Relaxed surfaces of ScSiAl2 (P4/mmm)

Miller indices refer to the conventional cell with roughly a = 4.0 Å, c = 4.1 Å. A slab's termination, or an adsorbate's site, needn't be the most stable one. Unless it was free, the lattice is the bulk crystal's, which may come from another functional.

A (111) slab (14 Al, 7 Sc and 7 Si atoms), relaxed in r2SCAN:
28
Lattice="5.5925 0 0 2.7963 5.0489 0 0 0 28.8694" pbc="T T F"
Al 4.18 2.656 7.284
Al 7.005 2.656 7.284
Si 2.796 0.255 7.495
Sc 5.593 0.124 7.568
Al 1.419 1.112 9.777
Al 4.174 1.112 9.777
Si 2.796 3.598 9.817
Sc 5.593 3.605 9.847
Sc 2.796 1.994 12.123
Si 5.593 2.035 12.144
Al 4.196 4.524 12.126
Al 6.989 4.524 12.126
Si 2.796 0.403 14.435
Sc 5.593 0.403 14.435
Al 4.194 2.927 14.435
Al 6.991 2.927 14.435
Al 1.4 1.33 16.744
Al 4.193 1.33 16.744
Si 2.796 3.82 16.725
Sc 5.593 3.861 16.746
Sc 2.796 2.25 19.022
Si 5.593 2.256 19.052
Al 4.215 4.743 19.093
Al 6.97 4.743 19.093
Sc 5.593 0.681 21.301
Si 2.796 0.551 21.374
Al 4.209 3.199 21.585
Al 6.976 3.199 21.585

A (001) slab (8 Al, 4 Sc and 4 Si atoms), relaxed in r2SCAN with the first 8 atoms held:
16
Lattice="3.9545 0 0 0 3.9545 0 0 0 29.6133" pbc="T T F"
Sc 0 0 11.654
Si 1.977 1.977 11.654
Al 1.977 0 13.756
Al 0 1.977 13.756
Sc 0 0 15.858
Si 1.977 1.977 15.858
Al 1.977 0 17.959
Al 0 1.977 17.959
Sc 0 0 7.556
Si 1.977 1.977 7.704
Al 1.977 0 9.606
Al 0 1.977 9.606
Sc 0 0 20.011
Si 1.977 1.977 19.963
Al 1.977 0 22.134
Al 0 1.977 22.134

A (112) slab (28 Al, 14 Sc and 14 Si atoms), relaxed in r2SCAN:
56
Lattice="5.5925 0 0 0 13.9926 0 0 0 26.6611" pbc="T T F"
Al 1.447 0.396 7.432
Al 4.146 0.396 7.432
Si 2.796 2.706 8.331
Sc 0 2.657 8.393
Sc 0 9.575 8.461
Si 2.796 9.935 8.519
Al 1.421 5.067 8.989
Al 4.172 5.067 8.989
Al 1.392 12.083 9.023
Al 4.201 12.083 9.023
Si 0 7.305 9.922
Sc 2.796 7.42 9.939
Si 0 0.445 10.056
Sc 2.796 0.358 10.105
Al 1.419 2.792 10.809
Al 4.174 2.792 10.809
Al 1.402 9.795 10.853
Al 4.19 9.795 10.853
Si 2.796 5.107 11.616
Sc 0 5.114 11.665
Sc 0 12.133 11.695
Si 2.796 12.094 11.706
Al 1.397 0.477 12.535
Al 4.195 0.477 12.535
Al 1.4 7.464 12.46
Al 4.192 7.464 12.46
Si 0 2.817 13.331
Sc 2.796 2.817 13.331
Si 0 9.813 13.331
Sc 2.796 9.813 13.331
Al 1.397 5.156 14.126
Al 4.195 5.156 14.126
Al 1.4 12.162 14.201
Al 4.192 12.162 14.201
Sc 0 0.519 14.996
Si 2.796 0.526 15.046
Sc 0 7.493 14.966
Si 2.796 7.532 14.955
Al 1.402 9.831 15.808
Al 4.19 9.831 15.808
Al 1.419 2.841 15.852
Al 4.174 2.841 15.852
Si 0 5.188 16.605
Sc 2.796 5.275 16.556
Sc 2.796 12.206 16.722
Si 0 12.321 16.739
Al 1.392 7.543 17.638
Al 4.201 7.543 17.638
Al 1.421 0.566 17.673
Al 4.172 0.566 17.673
Si 2.796 9.69 18.142
Sc 0 10.05 18.2
Si 2.796 2.927 18.33
Sc 0 2.976 18.268
Al 1.447 5.237 19.23
Al 4.146 5.237 19.23

A (113) slab (18 Al, 9 Sc and 9 Si atoms), relaxed in r2SCAN:
36
Lattice="5.5925 0 0 2.7963 9.3831 0 0 0 24.9221" pbc="T T F"
Al 4.19 4.833 7.446
Al 6.999 4.833 7.444
Sc 2.798 9.326 7.62
Si 2.797 0.315 7.728
Al 1.388 2.329 8.575
Al 4.209 2.328 8.578
Si 2.798 6.805 8.592
Sc 5.594 7.037 8.723
Sc 2.798 4.392 10.031
Si 5.593 4.512 10.024
Al 4.2 9.167 10.021
Al 6.988 9.166 10.021
Si 2.797 1.904 11.249
Sc 5.593 1.928 11.23
Al 4.186 6.612 11.198
Al 7 6.612 11.198
Al 1.398 4.075 12.461
Al 4.194 4.075 12.461
Si 2.796 8.767 12.461
Sc 5.593 8.767 12.461
Al 1.388 1.538 13.724
Al 4.203 1.538 13.724
Sc 2.796 6.222 13.692
Si 5.592 6.246 13.673
Si 2.796 3.638 14.898
Sc 5.591 3.758 14.891
Al 4.197 8.367 14.901
Al 6.985 8.367 14.901
Sc 2.795 1.113 16.2
Si 5.591 1.345 16.33
Al 4.18 5.822 16.345
Al 7.001 5.821 16.347
Si 5.592 7.835 17.194
Sc 2.795 8.207 17.302
Al 1.39 3.317 17.478
Al 4.199 3.317 17.476

A (111) slab (8 Al, 4 Sc and 4 Si atoms), relaxed in r2SCAN:
16
Lattice="5.5925 0 0 2.7963 5.0489 0 0 0 21.8847" pbc="T T F"
Al 4.177 2.592 7.256
Al 7.008 2.592 7.256
Si 2.796 0.164 7.442
Sc 5.593 0.058 7.533
Al 1.418 1.046 9.75
Al 4.174 1.046 9.75
Si 2.796 3.495 9.775
Sc 5.593 3.548 9.812
Sc 2.796 1.904 12.073
Si 5.593 1.957 12.11
Al 4.215 4.406 12.135
Al 6.97 4.406 12.135
Si 2.796 0.239 14.443
Sc 5.593 0.345 14.352
Al 4.211 2.859 14.628
Al 6.974 2.859 14.628

A (111) slab with F added as an adsorbate (24 Al, 1 F, 12 Sc and 12 Si atoms), relaxed in r2SCAN with the first 24 atoms held:
49
Lattice="8.3888 5.0489 0 -8.3888 5.0489 0 0 0 21.8847" pbc="T T F"
Al -4.177 2.592 6.006
Al -1.415 2.592 6.006
Al 1.415 2.592 6.006
Al 4.177 2.592 6.006
Al -1.381 7.641 6.006
Al 1.381 7.641 6.006
Si -5.593 5.213 6.192
Si 0 5.213 6.192
Si 5.593 5.213 6.192
Sc 0 0.058 6.283
Sc -2.796 5.107 6.283
Sc 2.796 5.107 6.283
Al -1.418 1.046 8.5
Al 1.418 1.046 8.5
Si -2.796 3.495 8.525
Si 2.796 3.495 8.525
Al -4.215 6.095 8.5
Al -1.378 6.095 8.5
Al 1.378 6.095 8.5
Al 4.215 6.095 8.5
Si 0 8.543 8.525
Sc -5.593 3.548 8.562
Sc 0 3.548 8.562
Sc 5.593 3.548 8.562
Sc -2.791 1.919 10.833
Sc 2.791 1.919 10.833
Si -2.81 6.964 10.82
Sc 0 6.975 10.817
Si 2.81 6.963 10.82
Si 0 1.967 10.858
Al -6.982 4.428 10.881
Al -4.234 4.406 10.899
Al -1.382 4.42 10.882
Al 1.382 4.421 10.882
Al 4.235 4.406 10.899
Al 6.983 4.428 10.881
Sc 0 0.401 13.102
Sc -2.806 5.403 13.096
Sc 2.806 5.402 13.096
Si -5.58 5.281 13.181
Si 0 5.325 13.19
Si 5.581 5.28 13.182
Al -1.519 7.885 13.228
Al 1.52 7.884 13.227
Al -4.184 2.866 13.437
Al -1.375 2.888 13.39
Al 1.375 2.888 13.39
Al 4.183 2.865 13.436
F 0.004 8.538 14.276

A (111) slab with F added as an adsorbate (24 Al, 1 F, 12 Sc and 12 Si atoms), relaxed in r2SCAN with the first 24 atoms held:
49
Lattice="8.3888 5.0489 0 -8.3888 5.0489 0 0 0 21.8847" pbc="T T F"
Al -4.177 2.592 6.006
Al -1.415 2.592 6.006
Al 1.415 2.592 6.006
Al 4.177 2.592 6.006
Al -1.381 7.641 6.006
Al 1.381 7.641 6.006
Si -5.593 5.213 6.192
Si 0 5.213 6.192
Si 5.593 5.213 6.192
Sc 0 0.058 6.283
Sc -2.796 5.107 6.283
Sc 2.796 5.107 6.283
Al -1.418 1.046 8.5
Al 1.418 1.046 8.5
Si -2.796 3.495 8.525
Si 2.796 3.495 8.525
Al -4.215 6.095 8.5
Al -1.378 6.095 8.5
Al 1.378 6.095 8.5
Al 4.215 6.095 8.5
Si 0 8.543 8.525
Sc -5.593 3.548 8.562
Sc 0 3.548 8.562
Sc 5.593 3.548 8.562
Sc 0.021 6.963 10.782
Sc -2.79 1.91 10.851
Sc 2.804 1.927 10.87
Si -0.005 1.994 10.882
Al -6.961 4.424 10.86
Al -4.2 4.414 10.887
Al -1.385 4.438 10.928
Al 1.377 4.427 10.873
Al 4.214 4.442 10.863
Al 6.996 4.426 10.858
Si -2.78 7.049 10.945
Si 2.8 7.039 10.859
Si -5.656 5.127 13.037
Sc -0.008 0.393 13.104
Sc 2.78 5.443 13.072
Si 5.593 5.217 13.212
Si -0.037 5.335 13.187
Sc -2.839 5.473 13.221
Al -1.268 7.942 13.214
Al 1.435 7.933 13.342
Al -4.223 2.889 13.368
Al -1.388 2.925 13.419
Al 1.327 2.962 13.361
Al 4.14 3.02 13.389
F -3.703 6.909 14.613

A (111) slab with F added as an adsorbate (24 Al, 1 F, 12 Sc and 12 Si atoms), relaxed in r2SCAN with the first 24 atoms held:
49
Lattice="8.3888 5.0489 0 -8.3888 5.0489 0 0 0 21.8847" pbc="T T F"
Al -4.177 2.592 6.006
Al -1.415 2.592 6.006
Al 1.415 2.592 6.006
Al 4.177 2.592 6.006
Al -1.381 7.641 6.006
Al 1.381 7.641 6.006
Si -5.593 5.213 6.192
Si 0 5.213 6.192
Si 5.593 5.213 6.192
Sc 0 0.058 6.283
Sc -2.796 5.107 6.283
Sc 2.796 5.107 6.283
Al -1.418 1.046 8.5
Al 1.418 1.046 8.5
Si -2.796 3.495 8.525
Si 2.796 3.495 8.525
Al -4.215 6.095 8.5
Al -1.378 6.095 8.5
Al 1.378 6.095 8.5
Al 4.215 6.095 8.5
Si 0 8.543 8.525
Sc -5.593 3.548 8.562
Sc 0 3.548 8.562
Sc 5.593 3.548 8.562
Sc -2.773 1.923 10.803
Sc 2.796 1.894 10.801
Sc -0.023 6.972 10.803
Si 0.02 1.973 10.89
Al -6.969 4.392 10.89
Al -4.217 4.392 10.891
Al -1.346 4.415 10.902
Al 6.937 4.415 10.904
Si -2.817 7.021 10.889
Si 2.796 6.984 10.919
Al 1.422 4.451 11.005
Al 4.17 4.451 11.003
Sc -0.006 0.304 13.114
Sc -2.79 5.353 13.114
Si -5.592 5.264 13.188
Si 0.002 5.281 13.177
Si 5.591 5.279 13.178
Al -4.219 2.818 13.319
Al 1.425 7.868 13.317
Al -1.37 2.831 13.36
Al 1.397 2.764 13.38
Al 4.2 2.767 13.378
Al -1.422 7.877 13.362
Sc 2.796 5.312 13.849
F 2.792 5.283 15.681
